Relaxed surfaces of Hf5MnSb3 (P63/mcm)

Miller indices refer to the conventional cell with roughly a = 8.6 Å, c = 5.7 Å. A slab's termination, or an adsorbate's site, needn't be the most stable one. Unless it was free, the lattice is the bulk crystal's, which may come from another functional.

A (10-10) slab (20 Hf, 4 Mn and 12 Sb atoms, net moment 3 μB), relaxed in r2SCAN:
36
Lattice="5.7219 0 0 0 8.5853 0 0 0 28.154" pbc="T T F"
Sb 1.43 2.468 7.237
Sb 4.291 6.118 7.237
Hf 0 0 8.021
Hf 2.861 0 8.021
Hf 4.291 3.358 8.532
Hf 1.43 5.227 8.532
Hf 1.43 2.07 10.233
Hf 4.291 6.515 10.233
Sb 4.291 0.994 10.381
Sb 1.43 7.592 10.381
Mn 0 4.293 10.478
Mn 2.861 4.293 10.478
Hf 4.291 3.098 12.374
Hf 1.43 5.487 12.374
Hf 0 0 12.863
Hf 2.861 0 12.863
Sb 1.43 2.648 13.155
Sb 4.291 5.937 13.155
Sb 4.291 1.644 14.999
Sb 1.43 6.941 14.999
Hf 0 4.293 15.291
Hf 2.861 4.293 15.291
Hf 1.43 1.194 15.78
Hf 4.291 7.391 15.78
Mn 0 0 17.676
Mn 2.861 0 17.676
Sb 1.43 3.299 17.773
Sb 4.291 5.286 17.773
Hf 4.291 2.222 17.921
Hf 1.43 6.363 17.921
Hf 1.43 0.935 19.622
Hf 4.291 7.651 19.622
Hf 0 4.293 20.133
Hf 2.861 4.293 20.133
Sb 4.291 1.825 20.917
Sb 1.43 6.76 20.917

A (11-20) slab (30 Hf, 6 Mn and 18 Sb atoms, net moment 3.4 μB), relaxed in r2SCAN:
54
Lattice="5.7219 0 0 0 14.8701 0 0 0 28.1518" pbc="T T F"
Sb 4.291 3.048 7.984
Sb 4.291 11.822 7.984
Hf 4.291 0 8.198
Sb 4.291 7.435 8.724
Hf 1.43 1.725 8.849
Hf 1.43 13.145 8.849
Hf 2.893 4.943 9.816
Hf 5.69 4.943 9.816
Hf 2.893 9.927 9.816
Hf 5.69 9.927 9.816
Mn 0.005 0 10.12
Mn 2.856 0 10.12
Sb 1.43 7.435 10.505
Hf 4.291 2.073 10.829
Hf 4.291 12.797 10.829
Sb 1.43 2.918 11.458
Sb 1.43 11.952 11.458
Hf 4.291 7.435 11.782
Hf 1.43 0 12.235
Sb 4.291 4.609 12.466
Sb 4.291 10.261 12.466
Sb 4.291 0 12.936
Hf 1.43 5.592 12.864
Hf 1.43 9.278 12.864
Hf 0 2.482 14.076
Hf 2.861 2.482 14.076
Mn 0 7.435 14.076
Mn 2.861 7.435 14.076
Hf 0 12.388 14.076
Hf 2.861 12.388 14.076
Sb 1.43 0 15.216
Hf 4.291 5.592 15.288
Hf 4.291 9.278 15.288
Sb 1.43 4.609 15.686
Sb 1.43 10.261 15.686
Hf 4.291 0 15.916
Hf 1.43 7.435 16.37
Sb 4.291 2.918 16.693
Sb 4.291 11.952 16.693
Hf 1.43 2.073 17.323
Hf 1.43 12.797 17.323
Sb 4.291 7.435 17.647
Mn 2.866 0 18.032
Mn 5.717 0 18.032
Hf 0.032 4.943 18.336
Hf 2.829 4.943 18.336
Hf 0.032 9.927 18.336
Hf 2.829 9.927 18.336
Hf 4.291 1.725 19.303
Hf 4.291 13.145 19.303
Sb 1.43 7.435 19.427
Hf 1.43 0 19.953
Sb 1.43 3.048 20.167
Sb 1.43 11.822 20.167

A (0001) slab (40 Hf, 8 Mn and 24 Sb atoms, net moment 8.5 μB), relaxed in r2SCAN:
72
Lattice="8.5853 0 0 0 14.8701 0 0 0 26.4437" pbc="T T F"
Mn 3.824 7.435 7.457
Hf 4.231 2.643 7.621
Hf 4.231 12.227 7.621
Sb 5.122 0 8.492
Sb 1.567 2.852 8.62
Sb 1.567 12.018 8.62
Sb 6.213 4.372 8.706
Sb 6.213 10.498 8.706
Sb 1.275 7.435 8.804
Hf 3.386 5.215 9.067
Hf 3.386 9.656 9.067
Hf 6.273 7.435 9.157
Hf 1.903 0 9.266
Hf 7.533 1.644 9.289
Hf 7.533 13.226 9.289
Hf 0.074 4.93 10.243
Hf 0.074 9.94 10.243
Mn 4.138 7.435 10.252
Hf 4.301 2.447 10.376
Hf 4.301 12.423 10.376
Mn 8.56 0 10.895
Hf 5.521 5.521 11.633
Hf 5.521 9.349 11.633
Hf 1.172 2.113 11.713
Sb 7.716 7.435 11.724
Hf 1.172 12.757 11.713
Sb 3.24 0 11.842
Hf 6.152 0 11.799
Sb 2.713 4.602 11.813
Hf 2.029 7.435 11.775
Sb 2.713 10.269 11.813
Sb 6.922 2.87 11.868
Sb 6.922 12 11.868
Mn 0.001 0 13.243
Hf 0.027 4.952 13.175
Mn 4.292 7.435 13.201
Hf 0.027 9.918 13.175
Hf 4.266 2.483 13.269
Hf 4.266 12.387 13.269
Sb 1.579 2.833 14.63
Sb 5.956 4.565 14.576
Sb 1.052 7.435 14.602
Hf 6.726 7.435 14.645
Sb 5.956 10.305 14.576
Sb 1.579 12.037 14.63
Hf 2.264 0 14.668
Sb 5.161 0 14.72
Hf 3.121 5.322 14.731
Hf 3.121 9.548 14.731
Hf 7.357 1.914 14.81
Hf 7.357 12.956 14.81
Mn 4.318 7.435 15.549
Hf 8.577 4.988 16.067
Hf 8.577 9.882 16.067
Mn 0.154 0 16.192
Hf 4.219 2.505 16.2
Hf 4.219 12.365 16.2
Hf 5.345 5.791 17.154
Hf 2.39 7.435 17.178
Hf 5.345 9.079 17.154
Hf 6.605 0 17.286
Hf 0.906 2.221 17.377
Hf 0.906 12.65 17.377
Sb 3.018 0 17.64
Sb 6.665 3.063 17.738
Sb 6.665 11.807 17.738
Sb 2.726 4.583 17.823
Sb 2.726 10.287 17.823
Sb 7.755 7.435 17.952
Hf 0.062 4.792 18.823
Hf 0.062 10.078 18.823
Mn 0.469 0 18.987
